Relaxed structures: I-42d CuInSe2(110) on P31c Ge3N4(10-10)

2 cells of CuInSe2(110) on 2 of Ge3N4(10-10), with [1-10] along [1-210]; the film is strained by +2.2% and +0.3% in the plane and −1.2% along its normal. The learned potential PET-MAD placed the film on the substrate, for up to three pairs of terminations. DFT then relaxed up to 6 Å on each side of the interface, with the rest of the substrate held and the rest of the film rigid, and the same atoms of each slab alone.

The interface (22 Cu, 72 Ge, 22 In, 96 N and 44 Se atoms), relaxed in r2SCAN+rVV10:
256
Lattice="0 8.2073 0 -11.8711 0 0 0 0 56" pbc="T T F"
Ge -6.013 0.799 6.779
Ge -0.078 0.799 6.779
N -10.157 1.063 6.925
N -4.222 1.063 6.925
N -9.619 4.078 7.134
N -3.684 4.078 7.134
N -7.36 1.734 7.409
N -1.425 1.734 7.409
N -11.764 7.285 7.361
N -5.828 7.285 7.361
Ge -9.124 2.467 7.474
Ge -3.189 2.467 7.474
N -8.726 6.63 7.751
N -2.79 6.63 7.751
Ge -10.057 7.738 8.02
Ge -4.122 7.738 8.02
Ge -9.059 4.948 8.597
Ge -3.124 4.948 8.597
Ge -7.123 6.827 8.583
Ge -1.187 6.827 8.583
Ge -7.186 1.698 9.322
Ge -1.251 1.698 9.322
N -7.273 5.161 9.309
N -1.338 5.161 9.309
N -8.803 2.528 9.423
N -2.868 2.528 9.423
N -10.173 0.004 9.795
N -4.238 0.004 9.795
N -11.663 2.604 9.831
N -5.728 2.604 9.831
N -7.145 8.18 9.83
N -1.21 8.18 9.83
N -10.307 5.278 9.973
N -4.372 5.278 9.973
Ge -5.962 4.372 10.31
Ge -0.026 4.372 10.31
Ge -10.144 1.727 10.376
Ge -4.208 1.727 10.376
Ge -10.12 6.816 10.958
Ge -4.184 6.816 10.958
Ge -7.14 7.851 11.602
Ge -1.205 7.851 11.602
N -11.611 6.886 12.019
N -8.644 6.915 12.036
N -5.676 6.886 12.019
N -2.708 6.915 12.036
N -6.308 4.104 12.133
N -0.373 4.104 12.133
N -10.255 1.777 12.205
N -4.32 1.777 12.205
N -7.288 1.226 12.523
N -1.352 1.226 12.523
Ge -5.936 2.436 12.813
Ge -0.001 2.436 12.813
Ge -5.936 5.526 13.238
Ge -0.001 5.526 13.238
Ge -8.904 1.423 13.398
Ge -2.968 1.423 13.398
Ge -8.904 6.54 13.823
Ge -2.968 6.54 13.823
N -10.255 5.329 14.113
N -4.32 5.329 14.113
N -7.288 5.88 14.431
N -1.352 5.88 14.431
N -9.276 0 14.503
N -3.34 0 14.503
N -11.611 2.811 14.6
N -8.644 2.782 14.617
N -5.676 2.811 14.6
N -2.708 2.782 14.617
Ge -10.109 3.767 15.071
Ge -4.173 3.767 15.071
Ge -7.141 2.712 15.68
Ge -1.206 2.712 15.68
Ge -8.904 0.245 16.287
Ge -2.968 0.245 16.287
Ge -7.141 5.831 16.263
Ge -1.206 5.831 16.263
N -7.288 1.101 16.554
N -1.352 1.101 16.554
N -10.104 4.104 16.872
N -7.136 4.104 16.872
N -4.168 4.104 16.872
N -1.201 4.104 16.872
N -11.611 6.717 16.889
N -8.644 6.717 16.855
N -5.676 6.717 16.889
N -2.708 6.717 16.855
N -10.255 1.101 17.19
N -4.32 1.101 17.19
Ge -5.936 0.245 17.457
Ge -0.001 0.245 17.457
Ge -10.109 5.831 17.481
Ge -4.173 5.831 17.481
Ge -10.109 2.712 18.064
Ge -4.173 2.712 18.064
Ge -7.141 3.767 18.673
Ge -1.206 3.767 18.673
N -11.611 2.782 19.127
N -8.644 2.811 19.144
N -5.676 2.782 19.127
N -2.708 2.811 19.144
N -6.308 0 19.241
N -0.373 0 19.241
N -10.255 5.88 19.313
N -4.32 5.88 19.313
N -7.288 5.329 19.631
N -1.352 5.329 19.631
Ge -5.936 6.54 19.921
Ge -0.001 6.54 19.921
Ge -5.936 1.423 20.346
Ge -0.001 1.423 20.346
Ge -8.904 5.526 20.506
Ge -2.968 5.526 20.506
Ge -8.904 2.436 20.931
Ge -2.968 2.436 20.931
N -10.255 1.226 21.22
N -4.32 1.226 21.22
N -7.288 1.777 21.539
N -1.352 1.777 21.539
N -9.276 4.104 21.61
N -3.34 4.104 21.61
N -11.611 6.915 21.708
N -8.644 6.886 21.725
N -5.676 6.915 21.708
N -2.708 6.886 21.725
Ge -10.111 7.866 22.16
Ge -4.173 7.866 22.163
Ge -7.138 6.839 22.802
Ge -1.204 6.823 22.783
Ge -1.225 1.745 23.372
Ge -7.16 1.768 23.373
Ge -8.903 4.374 23.406
Ge -2.985 4.367 23.41
N -1.377 5.25 23.738
N -7.309 5.266 23.768
N -10.1 0.008 23.933
N -4.177 0.005 23.939
N -2.74 2.622 23.946
N -7.095 0.041 23.976
N -1.165 0.011 23.95
N -8.671 2.633 23.967
N -11.644 2.675 23.963
N -5.728 2.699 24.012
N -10.234 5.225 24.347
N -4.303 5.208 24.39
Ge -10.165 1.738 24.517
Ge -4.238 1.745 24.495
Ge -0.005 4.383 24.643
Ge -5.962 4.407 24.726
Ge -10.075 6.858 25.182
Ge -4.154 6.853 25.2
Ge -1.15 7.804 25.74
Ge -7.06 7.855 25.777
N -10.36 1.645 26.334
N -4.419 1.671 26.323
N -11.562 6.883 26.271
N -5.644 6.888 26.251
N -2.8 7.239 26.367
N -8.719 7.274 26.353
N -6.343 4.101 26.53
N -0.315 4.137 26.45
N -1.414 1.208 26.643
N -7.293 1.168 26.876
Ge -5.966 2.405 27.021
Ge -0.068 2.39 27.079
Ge -9.083 0.7 27.23
Ge -3.117 0.714 27.167
Cu -11.351 5.486 27.455
In -5.642 5.597 27.917
Se -3.609 4.202 28.69
Se -9.681 4.386 28.738
Se -4.104 0.314 29.262
Se -9.894 0.151 29.357
Cu -5.083 2.578 29.4
In -11.213 2.411 29.501
Se -6.61 6.469 30.577
Se -0.923 6.241 30.699
Se -6.937 2.262 30.824
Cu -2.622 4.487 30.801
Cu -8.076 0.128 30.895
In -8.31 4.572 30.927
In -2.258 0.209 31.073
Se -1.098 2.537 31.35
Cu -5.453 6.403 32.736
Se -9.746 0.314 32.781
Se -3.934 4.508 32.83
In -5.323 2.295 32.904
In -11.323 6.385 32.851
Cu -11.167 2.262 32.953
Se -3.937 0.079 33.092
Se -9.793 4.256 33.055
Se -0.894 2.158 34.81
Se -6.829 6.262 34.81
In -8.291 0.232 34.929
Cu -2.364 0.232 34.931
Cu -8.3 4.336 34.931
In -2.355 4.335 34.929
Se -6.829 2.412 35.05
Se -0.894 6.515 35.05
Se -3.863 0.361 36.831
Se -9.798 4.465 36.831
In -11.258 2.284 36.952
Cu -5.332 2.285 36.952
Cu -11.267 6.389 36.952
In -5.323 6.388 36.952
Se -9.796 0.107 37.07
Se -3.861 4.211 37.07
Se -6.829 2.158 38.85
Se -0.894 6.262 38.85
Cu -8.3 0.232 38.972
In -2.355 0.232 38.97
In -8.291 4.335 38.97
Cu -2.364 4.336 38.972
Se -0.894 2.412 39.091
Se -6.829 6.515 39.091
Se -9.798 0.361 40.872
Se -3.863 4.465 40.872
Cu -11.267 2.285 40.992
In -5.323 2.284 40.992
In -11.258 6.388 40.992
Cu -5.332 6.389 40.992
Se -3.861 0.107 41.11
Se -9.796 4.211 41.11
Se -0.894 2.158 42.891
Se -6.829 6.262 42.891
In -8.291 0.232 43.011
Cu -2.364 0.232 43.013
Cu -8.3 4.336 43.013
In -2.355 4.335 43.011
Se -6.829 2.412 43.131
Se -0.894 6.515 43.131
Se -3.861 0.362 44.895
Se -9.796 4.466 44.895
In -11.281 2.316 45.04
In -5.346 6.419 45.04
Se -9.824 0.129 45.145
Cu -5.339 2.281 45.068
Se -3.888 4.232 45.145
Cu -11.274 6.385 45.068
Se -6.912 2.068 46.907
Se -0.977 6.172 46.907
In -2.321 0.181 47.026
In -8.257 4.285 47.026
Se -0.974 2.43 47.136
Se -6.909 6.533 47.136
Cu -8.554 0.19 47.216
Cu -2.619 4.294 47.216
Cu -10.874 2.258 48.422
In -4.847 2.43 48.415
Cu -4.938 6.362 48.422
In -10.782 6.534 48.415
Se -3.839 0.157 49.128
Se -9.774 4.261 49.128
Se -9.72 0.421 49.279
Se -3.785 4.525 49.279

The strained slab of I-42d CuInSe2(110) alone (22 Cu, 22 In and 44 Se atoms), relaxed in r2SCAN+rVV10:
88
Lattice="0 8.2073 0 -11.8711 0 0 0 0 34.56" pbc="T T F"
Se -9.691 0.02 6.988
Se -3.755 4.125 6.988
Se -3.812 0.314 7.12
Se -9.748 4.417 7.12
In -10.751 2.133 7.818
Cu -4.909 2.296 7.823
In -4.815 6.238 7.818
Cu -10.845 6.399 7.823
Cu -8.501 0.27 9.032
Cu -2.566 4.373 9.032
Se -6.869 2.126 9.116
Se -0.934 6.229 9.117
In -2.284 0.273 9.218
In -8.22 4.377 9.218
Se -0.936 2.496 9.344
Se -6.872 6.599 9.344
Se -9.787 0.333 11.104
Se -3.852 4.436 11.105
In -5.3 2.244 11.217
Cu -11.239 2.281 11.185
In -11.235 6.347 11.217
Cu -5.304 6.385 11.185
Se -3.817 0.088 11.353
Se -9.752 4.191 11.354
Se -0.853 2.135 13.121
Se -6.789 6.239 13.121
In -8.25 0.209 13.24
Cu -2.324 0.209 13.242
Cu -8.259 4.313 13.242
In -2.315 4.313 13.24
Se -6.789 2.389 13.361
Se -0.853 6.492 13.361
Se -3.822 0.338 15.142
Se -9.758 4.442 15.142
In -11.218 2.262 15.262
Cu -5.291 2.263 15.262
Cu -11.227 6.366 15.262
In -5.282 6.365 15.262
Se -9.756 0.084 15.381
Se -3.82 4.188 15.381
Se -6.789 2.135 17.161
Se -0.853 6.239 17.161
Cu -8.259 0.209 17.283
In -2.315 0.209 17.281
In -8.25 4.313 17.281
Cu -2.324 4.313 17.283
Se -0.853 2.389 17.401
Se -6.789 6.492 17.401
Se -9.758 0.338 19.182
Se -3.822 4.442 19.182
Cu -11.227 2.263 19.303
In -5.282 2.262 19.303
In -11.218 6.365 19.303
Cu -5.291 6.366 19.303
Se -3.82 0.084 19.421
Se -9.756 4.188 19.421
Se -0.853 2.135 21.202
Se -6.789 6.239 21.202
In -8.25 0.209 21.322
Cu -2.324 0.209 21.323
Cu -8.259 4.313 21.323
In -2.315 4.313 21.322
Se -6.789 2.389 21.442
Se -0.853 6.492 21.442
Se -3.821 0.339 23.206
Se -9.756 4.443 23.206
In -11.241 2.293 23.351
Cu -5.298 2.258 23.378
Cu -11.234 6.362 23.378
In -5.306 6.396 23.351
Se -9.783 0.106 23.456
Se -3.847 4.21 23.456
Se -6.872 2.045 25.218
Se -0.936 6.149 25.218
In -2.281 0.158 25.336
In -8.216 4.262 25.336
Se -0.933 2.407 25.447
Se -6.869 6.511 25.447
Cu -8.514 0.167 25.527
Cu -2.578 4.271 25.527
Cu -10.834 2.235 26.732
In -4.806 2.408 26.725
Cu -4.898 6.339 26.732
In -10.742 6.511 26.725
Se -3.798 0.135 27.439
Se -9.734 4.238 27.439
Se -9.68 0.399 27.589
Se -3.744 4.502 27.589
